Relaxed surfaces of Co5SiB2 (I4/mcm)

Miller indices refer to the conventional cell with roughly a = 5.5 Å, c = 9.7 Å. A slab's termination, or an adsorbate's site, needn't be the most stable one. Unless it was free, the lattice is the bulk crystal's, which may come from another functional.

A (001) slab (12 B, 30 Co and 6 Si atoms, net moment 34.4 μB), relaxed in r2SCAN:
48
Lattice="5.5039 0 0 0 5.5039 0 0 0 28.6551" pbc="T T F"
Si 0 0 7.025
Co 1.801 0.921 8.139
Co 4.583 1.801 8.139
Co 0.921 3.703 8.139
Co 3.703 4.583 8.139
B 3.434 0.699 9.411
B 0.699 2.07 9.411
Co 2.752 2.752 9.45
B 4.805 3.434 9.411
B 2.07 4.805 9.411
Co 0 0 9.484
Co 1.865 0.886 10.795
Co 4.618 1.865 10.795
Co 0.886 3.639 10.795
Co 3.639 4.618 10.795
Si 0 0 11.894
Si 2.752 2.752 11.874
Co 3.645 0.899 12.993
Co 0.899 1.859 12.993
Co 4.605 3.645 12.993
Co 1.859 4.605 12.993
Co 0 0 14.328
B 2.051 0.698 14.328
B 4.806 2.051 14.328
Co 2.752 2.752 14.328
B 0.698 3.453 14.328
B 3.453 4.806 14.328
Co 3.645 0.899 15.662
Co 0.899 1.859 15.662
Co 4.605 3.645 15.662
Co 1.859 4.605 15.662
Si 0 0 16.761
Si 2.752 2.752 16.782
Co 1.865 0.886 17.86
Co 4.618 1.865 17.86
Co 0.886 3.639 17.86
Co 3.639 4.618 17.86
Co 0 0 19.172
B 3.434 0.699 19.245
B 0.699 2.07 19.245
Co 2.752 2.752 19.205
B 4.805 3.434 19.245
B 2.07 4.805 19.245
Co 1.801 0.921 20.516
Co 4.583 1.801 20.516
Co 0.921 3.703 20.516
Co 3.703 4.583 20.516
Si 0 0 21.63

A (001) slab (12 B, 30 Co and 6 Si atoms, net moment 32 μB), relaxed in r2SCAN with the first 16 atoms held:
48
Lattice="5.5039 0 0 0 5.5039 0 0 0 27.5528" pbc="T T F"
Si 0 0 11.888
Si 2.752 2.752 11.888
Co 1.858 0.894 12.991
Co 4.61 1.858 12.991
Co 0.894 3.646 12.991
Co 3.646 4.61 12.991
Co 0 0 14.328
B 3.453 0.701 14.328
B 0.701 2.051 14.328
Co 2.752 2.752 14.328
B 4.803 3.453 14.328
B 2.051 4.803 14.328
Co 1.858 0.894 15.664
Co 4.61 1.858 15.664
Co 0.894 3.646 15.664
Co 3.646 4.61 15.664
Si 0 0 7.052
Si 2.752 2.752 7.052
Co 3.752 1 8.106
Co 1 1.752 8.106
Co 4.504 3.752 8.106
Co 1.752 4.504 8.106
B 2.089 0.663 9.37
B 4.841 2.089 9.37
B 0.663 3.415 9.37
B 3.415 4.841 9.37
Co 0 0 9.492
Co 2.752 2.752 9.492
Co 3.648 0.896 10.772
Co 0.896 1.856 10.772
Co 4.608 3.648 10.772
Co 1.856 4.608 10.772
Si 0 0 16.778
Si 2.752 2.752 16.778
Co 3.636 0.884 17.856
Co 0.884 1.868 17.856
Co 4.62 3.636 17.856
Co 1.868 4.62 17.856
Co 0 0 19.197
Co 2.752 2.752 19.197
B 2.066 0.686 19.26
B 4.818 2.066 19.26
B 0.686 3.438 19.26
B 3.438 4.818 19.26
Co 3.682 0.93 20.516
Co 0.93 1.822 20.516
Co 4.574 3.682 20.516
Co 1.822 4.574 20.516

A (112) slab (16 B, 40 Co and 8 Si atoms, net moment 43.2 μB), relaxed in r2SCAN:
64
Lattice="6.2406 0 0 0 7.7836 0 0 0 26.1892" pbc="T T F"
Co 6.1 0.064 7.149
Co 1.33 1.973 7.558
B 5.525 1.947 7.783
Co 3.858 3.243 7.828
Co 3.899 0.7 7.885
Si 1.854 4.032 8.384
B 4.911 6.746 8.42
Si 1.851 7.695 8.37
B 4.908 4.957 8.486
Co 0.504 5.878 8.599
Co 3.13 5.856 8.813
Co 6.039 3.438 9.015
B 4.461 2.014 9.343
Co 6.096 0.732 9.436
Co 2.383 1.936 9.724
Co 3.828 0.002 10.137
Co 3.836 3.871 10.099
Co 5.22 5.826 10.408
Co 1.557 4.504 10.715
Co 1.555 7.104 10.722
B 3.178 5.824 10.831
Co 4.428 1.913 11.487
Si 5.74 3.821 11.467
B 2.601 0.933 11.581
B 2.596 2.888 11.579
Si 5.717 7.748 11.605
Co 0.763 1.892 11.757
B 1.97 5.79 12.318
Co 3.652 4.542 12.403
Co 3.624 7.066 12.462
Co 6.168 5.768 12.769
Co 1.402 3.84 13.082
Co 1.371 7.732 13.107
Co 2.846 1.876 13.42
Co 5.39 3.174 13.727
Co 5.361 0.65 13.786
B 0.802 1.898 13.871
Co 2.01 5.784 14.432
Si 3.296 3.856 14.584
B 0.172 4.825 14.608
B 0.177 6.78 14.61
Co 4.586 5.805 14.702
Si 3.273 7.712 14.722
B 5.836 1.933 15.358
Co 1.216 0.612 15.474
Co 1.218 3.212 15.467
Co 3.793 1.934 15.781
Co 5.185 3.894 16.052
Co 5.177 7.762 16.09
Co 0.39 5.828 16.465
Co 2.917 4.624 16.754
B 4.552 5.906 16.846
Co 2.974 7.33 17.174
Co 5.883 1.964 17.377
Co 2.269 1.986 17.59
B 4.106 1.066 17.703
Si 0.919 0.14 17.805
B 4.103 2.854 17.769
Si 0.922 3.803 17.819
Co 5.114 4.592 18.305
B 3.489 5.839 18.406
Co 5.155 7.135 18.361
Co 1.443 5.864 18.631
Co 2.913 3.956 19.04

A (102) slab (24 B, 60 Co and 12 Si atoms, net moment 64.8 μB), relaxed in r2SCAN:
96
Lattice="5.5039 0 0 0 14.7093 0 0 0 24.0764" pbc="T T F"
B 4.791 2.447 7.082
B 0.713 9.802 7.082
Co 4.572 0.473 7.262
Co 3.873 4.195 7.325
Co 0.932 7.828 7.262
Co 1.631 11.55 7.325
Co 2.719 2.057 7.435
Si 0.101 5.709 7.39
Co 2.784 9.411 7.435
Si 5.402 13.064 7.39
B 0.688 1.556 7.662
B 4.816 8.91 7.662
Co 3.817 7.149 7.754
Co 1.687 14.504 7.754
Co 0.738 3.578 7.988
Co 4.766 10.933 7.988
B 3.337 0.481 8.783
B 2.167 7.836 8.783
Co 1.874 5.78 8.871
Co 3.63 13.135 8.871
Co 4.524 2.206 9.146
Co 0.98 9.561 9.146
Si 2.707 3.683 9.241
Si 2.797 11.037 9.241
Co 0.036 7.312 9.384
Co 5.467 14.666 9.384
Co 4.595 5.079 9.536
Co 0.908 12.433 9.536
Co 1.783 1.586 9.665
B 3.488 6.838 9.728
Co 3.721 8.941 9.665
B 2.016 14.193 9.728
Co 0.882 3.734 10.725
B 0.712 5.824 10.668
Co 4.621 11.089 10.725
B 4.791 13.178 10.668
Co 3.585 0.251 10.872
Co 1.919 7.605 10.872
Si 5.48 1.603 11.149
Co 2.731 5.308 11.126
Si 0.024 8.958 11.149
Co 2.773 12.663 11.126
Co 3.617 3.043 11.343
Co 1.887 10.398 11.343
B 4.791 4.767 11.59
Co 4.602 6.833 11.564
B 0.713 12.121 11.59
Co 0.902 14.188 11.564
Co 1.85 1.698 12.513
B 2.039 3.764 12.486
Co 3.653 9.052 12.513
B 3.465 11.119 12.486
Co 0.865 5.488 12.733
Co 4.638 12.842 12.733
Si 2.728 6.928 12.927
Si 2.776 14.282 12.927
Co 5.483 3.223 12.951
Co 0.021 10.578 12.951
Co 4.671 0.926 13.205
Co 0.833 8.28 13.205
B 3.464 2.708 13.408
Co 3.634 4.797 13.351
B 2.039 10.062 13.408
Co 1.87 12.151 13.351
B 0.736 1.693 14.348
B 4.768 9.048 14.348
Co 4.535 6.945 14.411
Co 0.969 14.299 14.411
Co 1.843 3.452 14.541
Co 3.66 10.807 14.541
Co 2.788 1.219 14.692
Co 2.716 8.574 14.692
Si 5.459 4.848 14.835
Si 0.045 12.203 14.835
Co 1.772 6.325 14.931
Co 3.732 13.68 14.931
Co 4.626 2.751 15.206
Co 0.878 10.106 15.206
B 4.919 0.695 15.293
B 0.585 8.05 15.293
Co 3.49 4.953 16.088
Co 2.014 12.307 16.088
Co 1.065 1.382 16.322
Co 4.438 8.736 16.322
B 3.44 6.975 16.415
B 2.064 14.33 16.415
Co 5.471 6.474 16.641
Co 0.033 13.829 16.641
Si 2.853 2.822 16.686
Si 2.651 10.177 16.686
Co 3.684 0.703 16.814
Co 1.121 4.336 16.751
Co 1.82 8.058 16.814
Co 4.382 11.691 16.751
B 2.039 6.084 16.994
B 3.465 13.439 16.994

A (213) slab (24 B, 60 Co and 12 Si atoms, net moment 67.5 μB), relaxed in r2SCAN with the first 35 atoms held:
96
Lattice="6.2406 0 0 2.4271 12.0653 0 0 0 25.3079" pbc="T T F"
Si 1.907 7.149 10.445
Co 3.982 10.465 10.447
Co 3.813 2.999 10.935
Co 6.072 7.598 11.423
Si 8.147 10.915 11.426
Co 5.284 4.806 11.717
B 4.409 8.836 11.685
B 5.027 11.839 11.667
Co 4.433 0.771 11.767
Co 1.555 3.486 11.773
Co 3.813 6.765 11.917
Co 0.767 0.693 12.066
B 3.218 4.694 12.148
Co 2.343 8.724 12.116
Co 6.072 10.044 12.061
B 2.6 1.691 12.167
Si 5.72 2.615 12.407
Co 1.555 5.932 12.41
Co 3.813 10.531 12.898
Co 3.645 3.065 13.386
Si 5.72 6.381 13.389
B 1.982 4.303 13.648
B 2.6 7.306 13.629
Co 2.857 0.273 13.68
Co 4.433 8.303 13.73
Co 7.795 11.018 13.735
Co 1.386 2.232 13.879
Co 3.645 5.511 14.023
Co 7.007 8.226 14.029
B 0.791 0.161 14.111
Co 6.157 4.191 14.079
B 2.6 9.223 14.129
Co 5.368 1.398 14.373
Si 5.72 10.148 14.37
Co 1.386 5.998 14.861
Co 8.604 12.055 7.099
Si 4.356 7.957 7.504
Co 2.347 4.804 7.753
B 7.387 8.928 7.844
Co 1.401 1.815 7.872
B 6.804 5.817 7.868
Co 3.955 0.458 7.98
Co 6.262 3.841 7.97
Co 2.976 9.721 8.046
B 5.581 1.745 8.082
Co 2.253 7.19 8.12
B 7.388 10.686 8.056
Co 4.708 5.737 8.237
Co 5.595 9.76 8.277
Si 4.308 11.63 8.308
Co 3.993 3.007 8.491
Co 6.246 7.496 8.84
Co 6.08 0.074 9.466
Si 1.9 3.377 9.465
B 4.399 1.343 9.699
B 5.025 4.306 9.694
Co 4.004 7.976 9.823
Co 7.638 9.321 9.842
Co 6.851 5.305 9.895
Co 6.248 11.314 10.004
Co 2.335 1.167 10.139
Co 6.069 2.516 10.066
Co 3.174 5.225 10.141
B 5.02 6.212 10.197
B 5.615 9.222 10.206
Si 3.297 1.855 15.368
Co 3.668 10.557 15.371
B 6.429 2.794 15.6
B 8.282 11.839 15.57
Co 2.038 3.781 15.652
Co 5.352 6.529 15.683
Co 2.829 7.833 15.687
Co 7.601 9.764 15.795
Co 4.601 3.711 15.896
Co 1.196 1.027 15.98
Co 6.242 11.75 15.951
B 6.424 4.705 16.089
B 6.987 7.733 16.093
Si 3.312 5.628 16.335
Co 5.389 9.066 16.705
Co 5.205 1.53 16.951
Co 1.229 6.032 17.265
Si 3.347 9.469 17.51
Co 8.322 11.341 17.506
Co 6.744 3.284 17.561
B 5.883 7.283 17.568
B 6.536 10.426 17.606
Co 2.969 1.83 17.688
Co 5.213 5.19 17.796
Co 3.88 7.23 17.824
Co 7.558 8.567 17.845
Co 4.674 11.387 17.765
B 4.661 3.213 17.93
B 4.098 0.102 17.953
Co 2.87 4.232 18.065
Si 0.866 1.088 18.301

A (110) slab (12 B, 30 Co and 6 Si atoms, net moment 34 μB), relaxed in r2SCAN with the first 19 atoms held:
48
Lattice="6.2406 0 0 -1.3864 6.0846 0 0 0 25.4225" pbc="T T F"
B 3.641 4.563 10.629
Co 2.259 0.687 10.902
Co 0.168 2.355 10.902
Co 0 0 11.584
Si 4.334 1.521 11.584
Co 2.427 3.042 11.584
Si 0.52 4.563 11.584
Co 4.686 3.73 12.266
Co 2.596 5.397 12.266
B 1.214 1.521 12.539
Co 5.621 1.367 13.53
Co 3.047 1.675 13.53
Co 0.957 3.343 13.53
B 3.023 3.789 13.53
B 4.259 5.338 13.53
Co 0.084 5.784 13.53
B 1.214 1.521 14.521
Co 4.686 3.73 14.794
Co 2.596 5.397 14.794
Co 4.633 3.771 7.287
Co 2.648 5.355 7.287
Si 4.334 1.521 7.479
Si 0.52 4.563 7.479
Co 0.094 0.118 7.596
Co 2.333 2.925 7.596
Co 2.324 0.635 8.445
Co 0.103 2.407 8.445
B 3.641 4.563 8.753
Co 4.817 0.361 9.609
B 0.623 0.781 9.599
B 1.804 2.261 9.599
Co 3.851 2.681 9.609
Co 1.758 4.35 9.609
Co -0.718 4.777 9.609
Co 0.011 0.014 15.452
Si 4.334 1.521 15.516
Co 2.416 3.028 15.452
Si 0.52 4.563 15.516
Co 2.259 0.687 16.289
Co 0.168 2.355 16.289
B 3.641 4.563 16.365
Co 4.858 0.308 17.419
B 0.592 0.742 17.38
B 1.835 2.3 17.38
Co 3.81 2.734 17.419
Co 1.82 4.322 17.419
Co -0.779 4.805 17.419
B 3.641 4.563 18.137

A (114) slab (20 B, 50 Co and 10 Si atoms, net moment 57.9 μB), relaxed in r2SCAN with the first 32 atoms held:
80
Lattice="7.7836 0 0 3.8918 9.186 0 0 0 24.5527" pbc="T T F"
Co 1.946 1.752 10.419
B 5.838 4.372 10.355
Co 5.838 6.469 10.618
B 2.937 3.533 10.881
B 8.739 3.533 10.881
Co 5.838 0.596 11.144
Co 9.73 5.313 11.342
B 5.838 2.693 11.407
Co 4.574 8.711 11.815
Co 7.102 8.711 11.815
Co 3.892 1.884 11.914
Co 7.784 1.884 11.914
Si 3.892 6.477 11.914
Si 7.784 6.477 11.914
Co 4.574 4.243 12.014
Co 7.102 4.243 12.014
B 1.946 1.075 12.421
Co 9.73 7.64 12.486
Co 1.946 3.172 12.685
B 4.847 0.235 12.948
B 6.829 0.235 12.948
Co 5.838 6.484 13.21
Co 5.838 2.016 13.409
B 5.838 8.581 13.474
Co 3.21 5.413 13.882
Co 8.466 5.413 13.882
Si 3.892 3.179 13.981
Si 7.784 3.179 13.981
Co 3.892 7.772 13.981
Co 7.784 7.772 13.981
Co 0.682 0.945 14.08
Co 3.21 0.945 14.08
Co 5.838 7.218 7.15
B 1.946 0.072 7.365
Si 3.968 3.802 7.749
Si 7.707 3.802 7.749
Co 3.286 6.077 7.756
Co 8.389 6.077 7.756
Co 3.916 8.491 7.779
Co 7.76 8.491 7.779
Co 0.761 1.66 7.959
Co 3.131 1.66 7.959
B 9.73 7.667 8.086
Co 5.838 4.968 8.393
Co 5.838 0.569 8.498
B 4.838 6.805 8.815
B 6.837 6.805 8.815
Co 1.946 3.905 8.962
B 9.73 5.987 9.28
Co 5.838 8.58 9.37
Si 3.907 0.591 9.818
Si 7.768 0.591 9.818
Co 4.538 2.824 9.769
Co 7.138 2.824 9.769
Co 3.884 5.171 9.874
Co 7.791 5.171 9.874
Co 8.49 7.533 9.937
Co 10.969 7.533 9.937
Co 5.838 4.345 14.469
B 9.73 7 14.524
Co 9.73 9.06 14.92
B 4.855 6.116 15.019
B 6.82 6.116 15.019
Co 1.946 3.397 15.126
B 9.73 5.423 15.482
Co 5.838 7.919 15.479
Co 4.478 2.127 16.005
Co 7.197 2.127 16.005
Co 3.297 6.855 16.137
Co 8.379 6.855 16.137
Si 3.963 9.097 16.128
Si 7.713 9.097 16.128
Co 3.97 4.421 16.159
Co 7.706 4.421 16.159
Co 1.946 1.219 16.316
B 5.838 3.633 16.43
Co 5.838 5.758 16.731
B 2.807 2.93 16.963
B 8.869 2.93 16.963
Co 9.73 4.776 17.295

A (103) slab (16 B, 40 Co and 8 Si atoms, net moment 44 μB), relaxed in r2SCAN with the first 23 atoms held:
64
Lattice="5.5039 0 0 -2.7519 9.5894 0 0 0 25.2161" pbc="T T F"
Co 1.858 2.392 10.716
B 2.051 9.099 10.866
Co 4.61 1.562 11.206
Si 0 3.723 11.21
Co -0.894 5.883 11.214
B -0.701 7.936 11.553
Co 1.858 5.053 11.704
Co 2.752 7.333 11.91
Co 0.894 0.023 12.116
B 0.701 6.729 12.266
Si 2.752 1.353 12.61
Co 3.646 3.514 12.614
Co 0.894 8.782 12.606
B 3.453 5.567 12.953
Co 0.894 2.684 13.104
Co 0 4.963 13.31
Co -0.894 7.243 13.516
B 2.051 4.36 13.666
Co 4.61 1.145 14.014
Co 1.858 6.413 14.006
Si 2.752 8.574 14.01
B -0.701 3.198 14.353
Co 1.858 0.314 14.504
Si 0.056 1.187 7.102
Co 0.923 3.305 7.2
B 0.718 5.292 7.385
Co 3.786 2.649 7.509
Co 2.76 4.867 7.683
B -0.709 4.345 7.751
Co 1.634 6.992 7.947
Si -0.109 8.458 8.29
Co 1.802 0.947 8.494
Co -0.743 6.246 8.485
B 2.129 3.011 8.706
Co 4.483 0.156 8.857
Co -0.02 2.417 9.173
B 3.436 1.86 9.398
Co 0.964 4.669 9.365
Co 3.674 3.942 9.787
Si 2.785 6.099 9.755
Co -1.838 8.221 9.815
B 0.658 0.674 10.133
Co 0.917 7.46 10.285
Co 2.746 0.112 10.552
Co 2.741 2.604 14.682
Co 3.665 4.849 14.918
B 0.644 2.02 15.114
Co 0.898 4.063 15.42
Co 0.916 8.346 15.41
Si 0.025 6.199 15.455
B 3.46 0.847 15.803
Co -1.784 7.621 15.839
Co -0.008 0.283 16.104
Co 4.491 2.544 16.315
B -0.64 9.283 16.475
Co 1.852 1.753 16.74
Co 1.986 6.093 16.709
Si 2.663 3.886 16.904
Co -1.153 5.374 17.242
B 2.046 8.033 17.402
Co 0.012 7.447 17.553
Co 3.687 0.118 17.652
B 3.434 7.039 17.832
Co -1.783 9.005 18.025

A (211) slab (20 B, 50 Co and 10 Si atoms, net moment 56.6 μB), relaxed in r2SCAN with the first 29 atoms held:
80
Lattice="6.2406 0 0 -1.0406 9.922 0 0 0 25.6714" pbc="T T F"
Co 4.58 6.375 10.65
Co 6.072 0.372 10.948
Co 3.645 3.706 10.886
Si 5.72 2.671 11.187
Co 0.43 7.909 11.304
B 0.173 5.844 11.501
B 4.604 8.319 11.479
Co 1.386 4.07 11.783
B 2.6 2.297 12.065
B 3.368 9.744 12.087
Co 2.343 0.232 12.262
Si 3.293 5.47 12.38
Co 2.941 7.769 12.619
Co 5.368 4.435 12.68
Co 4.433 1.766 12.916
Co 0.767 2.05 13.037
Co 5.2 6.869 12.977
Co 1.218 5.969 13.334
Co 5.031 9.303 13.273
Si 0.866 8.268 13.573
Co 2.857 3.584 13.691
B 2.6 1.519 13.888
B 0.791 3.994 13.866
Co 2.773 9.667 14.17
B -0.445 5.419 14.474
B 3.986 7.894 14.452
Co 3.73 5.829 14.649
Si 5.72 1.145 14.767
Co 5.368 3.444 15.005
Co 3.947 2.803 7.071
B 4.875 0.971 7.466
Si 5.732 4.339 7.492
B -0.582 8.477 7.501
Co 3.766 8.947 7.633
Co 1.45 3.035 7.967
Co 5.392 6.569 7.965
Co 0.581 0.501 8.157
Co 1.396 5.554 8.151
Co 3.044 0.89 8.276
Co 1.18 8.098 8.43
Co 3.722 4.691 8.637
Si 3.227 6.949 8.603
Co 5.294 2.355 8.922
B 3.16 2.771 9.07
B 4.957 0.248 9.161
Co 5.202 8.415 9.468
B 1.985 4.133 9.636
B 0.207 6.632 9.654
Co -0.062 4.559 9.864
Si 0.884 9.787 10.002
Co 1.55 2.159 10.252
Co 2.943 8.704 10.289
Co 2.023 6.073 10.483
Co 3.813 1.262 10.589
Co 1.564 0.124 15.054
Co -0.403 7.334 15.342
Co 1.387 2.555 15.364
Co 2.137 7.657 15.454
Co 3.666 1.668 15.684
Co 1.209 5.049 15.665
Si 3.252 3.941 15.972
Co 4.24 9.174 16.047
B 3.957 7.098 16.302
B 2.177 9.597 16.32
Co 5.181 5.297 16.485
B 0.267 3.548 16.748
B 2.07 1.029 16.89
Co 0.062 1.364 17.16
Co 0.423 9.063 17.293
Si 0.95 6.794 17.375
Co 2.989 5.631 17.542
Co 2.141 2.866 17.692
Co 4.635 3.254 17.781
Co 2.784 8.163 17.751
Co 3.836 0.764 17.942
Co 5.021 7.139 18.012
Co 0.39 4.772 18.299
B 0.311 2.863 18.407
B 4.735 5.208 18.447
Si 4.655 9.383 18.398

A (105) slab (24 B, 60 Co and 12 Si atoms, net moment 65.4 μB), relaxed in r2SCAN with the first 39 atoms held:
96
Lattice="5.5039 0 0 -2.7519 14.5989 0 0 0 26.4762" pbc="T T F"
Co -1.858 10.474 11.011
Si 2.752 6.669 11.19
Co 3.646 2.865 11.369
B 0.701 13.332 11.416
Co 1.858 8.789 11.608
Co 2.752 12.672 11.65
Co 0.894 1.956 11.692
Co -0.894 7.88 11.93
B -0.701 12.011 11.884
Si 0 4.075 12.11
Co 4.61 0.271 12.289
B 2.051 10.738 12.335
Co 0.894 6.195 12.528
Co 0 10.078 12.569
Co -0.894 13.961 12.611
Co 3.646 5.286 12.85
B 3.453 9.417 12.803
Si 2.752 1.482 13.029
Co 0.894 12.276 13.208
B 0.701 8.145 13.255
Co 1.858 3.601 13.447
Co 2.752 7.484 13.489
Co -1.858 11.367 13.531
B -0.701 6.824 13.723
Co 4.61 2.692 13.769
Si 2.752 13.487 13.949
Co 1.858 9.682 14.128
B 2.051 5.551 14.174
Co 0.894 1.008 14.367
Co 0 4.89 14.408
Co -0.894 8.773 14.45
B 3.453 4.23 14.643
Co 3.646 0.099 14.689
Si 0 10.893 14.868
Co 0.894 7.089 15.048
B 0.701 2.957 15.094
Co 2.752 2.297 15.328
Co -0.894 13.013 15.286
Co 3.646 6.18 15.37
Co 3.745 6.997 7.173
Co 0.931 6.22 7.425
B 3.446 8.89 7.733
Co 0.03 8.44 7.934
Co 4.578 4.448 7.976
B 2.063 7.825 7.967
Co 1.855 3.658 8.275
B -0.639 6.408 8.648
Co -1.145 10.42 8.625
Co 3.687 1.901 8.891
Co 2.757 5.815 8.917
Co 1.993 9.625 9.008
B 0.703 5.153 9.094
Co 0.937 1.102 9.179
Si 2.682 11.836 9.259
B 3.436 3.867 9.552
Co 3.723 7.955 9.583
Co 0.005 3.262 9.816
Co 1.854 13.927 9.806
Co 0.899 7.151 9.87
B 2.066 2.584 9.999
Co -0.984 13.066 10.081
Si 0.03 9.282 10.231
B 4.831 1.298 10.451
Co -0.888 5.454 10.473
Co 2.756 0.654 10.721
Co 0.899 11.38 10.668
Co 1.876 4.526 10.803
B 0.708 0.016 10.903
B 4.854 1.69 15.603
Co 1.876 12.094 15.613
Si 2.792 8.266 15.834
Co 1.766 4.473 16.01
B 2.096 0.356 16.086
Co 4.538 3.658 16.231
Co -1.825 10.385 16.221
Co 2.754 14.291 16.187
Co 0.97 9.592 16.491
B 0.677 13.701 16.532
Si -0.092 5.656 16.808
Co 1.003 1.81 16.915
Co -0.736 7.863 17.046
B -2.058 12.35 17
Co 0.005 11.753 17.101
Co 3.757 1.093 17.168
Co 1.648 7.032 17.425
B 2.135 11.099 17.462
Si 2.776 3.116 17.581
Co -1.002 13.85 17.827
Co 2.77 9.063 18.106
B -0.696 9.59 18.131
Co 1.808 13.09 18.078
B 0.728 8.586 18.306
Si 0.002 0.517 18.5
Co -1.704 11.2 18.696
Co 0.934 10.5 18.881
Si 0.055 12.553 19.378

A (111) slab (24 B, 60 Co and 12 Si atoms, net moment 69.4 μB), relaxed in r2SCAN with the first 37 atoms held:
96
Lattice="7.7836 0 0 -3.8918 10.5043 0 0 0 25.1064" pbc="T T F"
Co -1.946 8.073 10.625
B 1.946 4.177 10.833
Si 0 6.797 10.85
Si 3.892 6.797 10.85
B 1.946 9.416 10.867
Co -1.946 5.52 11.075
Co 0.682 2.568 11.258
Co 3.21 2.568 11.258
Co 1.946 0.053 11.615
B -0.955 3.81 11.754
B 4.847 3.81 11.754
Co 0 9.062 11.754
Co 3.892 9.062 11.754
Co 1.946 7.568 11.892
Co 0.682 5.052 12.249
Co 3.21 5.052 12.249
Co 5.838 2.1 12.432
B -1.946 8.709 12.641
Si 0 0.824 12.657
Si 3.892 0.824 12.657
B 1.946 3.443 12.674
Co 1.946 10.051 12.882
Co -0.682 7.1 13.066
Co 4.574 7.1 13.066
Co 5.838 4.584 13.423
Co 0 3.089 13.561
Co 3.892 3.089 13.561
B 0.955 8.341 13.561
B 2.937 8.341 13.561
Co 1.946 1.595 13.699
Co -3.21 9.583 14.056
Co -0.682 9.583 14.056
Co 1.946 6.631 14.24
B 5.838 2.735 14.448
Si 0 5.355 14.465
Si 3.892 5.355 14.465
B -1.946 7.974 14.482
Si 0.021 8.285 7.188
Si 3.871 8.285 7.188
Co 1.946 9.464 7.253
B -1.946 5.591 7.502
Co 1.946 6.991 7.618
Co -0.673 4.031 7.796
Co 4.565 4.031 7.796
Co 5.838 1.454 8.135
B 1.046 5.201 8.144
B 2.846 5.201 8.144
Co -3.814 10.471 8.11
Co -0.078 10.471 8.11
Co -1.946 8.842 8.262
Co -0.508 6.441 8.451
Co 4.4 6.441 8.451
Si 0.085 2.205 8.892
Si 3.806 2.205 8.892
Co 1.946 3.553 8.905
B 5.838 4.928 9.144
B 1.946 10.15 9.073
Co 1.946 1 9.392
Co 0.656 8.538 9.47
Co 3.236 8.538 9.47
Co 1.946 6.036 9.86
B -2.904 9.768 9.901
B -0.988 9.768 9.901
Co 5.838 3.036 10.036
Co 0.003 4.559 9.988
Co 3.889 4.559 9.988
Co 4.542 0.53 10.418
Co 7.134 0.53 10.418
Co 1.946 4.109 14.648
Co 4.564 1.109 14.885
Co 7.112 1.109 14.885
Co 1.946 9.131 15.206
Co -0.013 7.6 15.341
Co 3.905 7.6 15.341
B 0.984 2.409 15.408
B 2.908 2.409 15.408
Co -1.946 5.989 15.624
Co 1.946 0.649 15.928
Co -0.664 3.612 15.869
Co 4.555 3.612 15.869
B 1.946 7.343 16.202
B 5.838 2.066 16.405
Co -1.946 8.573 16.438
Si -0.065 9.876 16.432
Si 3.957 9.876 16.432
Co 0.643 5.634 16.683
Co 3.249 5.634 16.683
Co 1.946 3.356 16.936
Co 0.012 1.663 17.116
Co 3.88 1.663 17.116
Co 5.838 0.166 17.198
B -1.029 6.924 17.156
B 4.921 6.924 17.156
Co 0.602 7.999 17.586
Co 3.29 7.999 17.586
B 1.946 6.628 17.851

A (310) slab (24 B, 60 Co and 12 Si atoms, net moment 71.5 μB), relaxed in r2SCAN:
96
Lattice="9.7567 0 0 -4.8784 8.7024 0 0 0 23.5765" pbc="T T F"
B 0 1.8 7.239
Co 3.563 2.073 7.3
Co 6.194 2.073 7.3
Co 3.393 4.881 7.309
Co 6.364 4.881 7.309
Si -2.499 7.044 7.254
Co 0 6.975 7.278
Si 2.499 7.044 7.254
Co 4.878 6.956 7.371
B 4.878 0.476 7.528
B 0 4.762 7.575
Co 1.281 0.355 7.75
Co 8.476 0.355 7.75
Co -1.297 3.21 7.816
Co 1.297 3.21 7.816
B 4.878 3.543 7.76
B 4.878 5.222 8.65
Co -1.335 5.596 8.784
Co 1.335 5.596 8.784
Co -1.352 8.366 8.821
Co 1.352 8.366 8.821
Si 2.433 1.704 9.223
Si 7.323 1.704 9.223
B 0 3.974 9.243
B 4.878 8.262 9.152
Co 0 1.744 9.289
Co 4.878 1.688 9.253
Co 3.539 3.762 9.43
Co 6.218 3.762 9.43
Co -3.542 6.7 9.424
Co 3.542 6.7 9.424
B 0 6.998 9.618
B 4.878 0.01 10.468
Co 1.334 0.221 10.645
Co 8.422 0.221 10.645
Co -1.342 3.182 10.674
Co 1.342 3.182 10.674
B 4.878 3.04 10.902
Si -2.424 5.241 10.871
Si 2.424 5.241 10.871
Co 4.878 5.224 10.879
Co 0 5.255 10.874
B 4.878 7.35 10.909
Co -1.343 7.295 11.173
Co 1.343 7.295 11.173
Co 3.533 1.463 11.268
Co 6.224 1.463 11.268
B 0 1.706 11.381
B 0 3.515 12.195
Co 3.533 3.759 12.308
Co 6.224 3.759 12.308
Co -3.535 6.629 12.404
Co 3.535 6.629 12.404
B 4.878 2.181 12.674
B 0 6.574 12.668
Si -2.454 8.683 12.706
Co 0 8.7 12.697
Si 2.454 8.683 12.706
Co 4.878 8.668 12.702
Co 1.342 2.039 12.903
Co 8.415 2.039 12.903
Co -1.334 5 12.931
Co 1.334 5 12.931
B 4.878 5.211 13.109
B 4.878 6.926 13.959
Co 3.539 1.459 14.146
Co 6.218 1.459 14.146
Co -1.336 7.224 14.152
Co 1.336 7.224 14.152
B 0 1.247 14.333
Co 0 3.477 14.287
Co 4.878 3.534 14.323
Si 2.433 3.518 14.353
Si 7.323 3.518 14.353
B 0 5.662 14.424
Co 3.527 5.557 14.755
Co 6.23 5.557 14.755
Co -3.544 8.328 14.793
Co 3.544 8.328 14.793
B 0 8.701 14.926
B 4.878 1.679 15.817
Co 1.297 2.012 15.76
Co 8.459 2.012 15.76
Co -1.281 4.866 15.827
Co 1.281 4.866 15.827
B 0 0.459 16.001
B 4.878 4.745 16.048
Co 0 6.968 16.205
Co 3.393 0.34 16.267
Co 6.364 0.34 16.267
Co 3.563 3.149 16.277
Co 6.194 3.149 16.277
B 0 3.421 16.337
Si -2.38 6.88 16.322
Si 2.38 6.88 16.322
Co 4.878 6.949 16.298
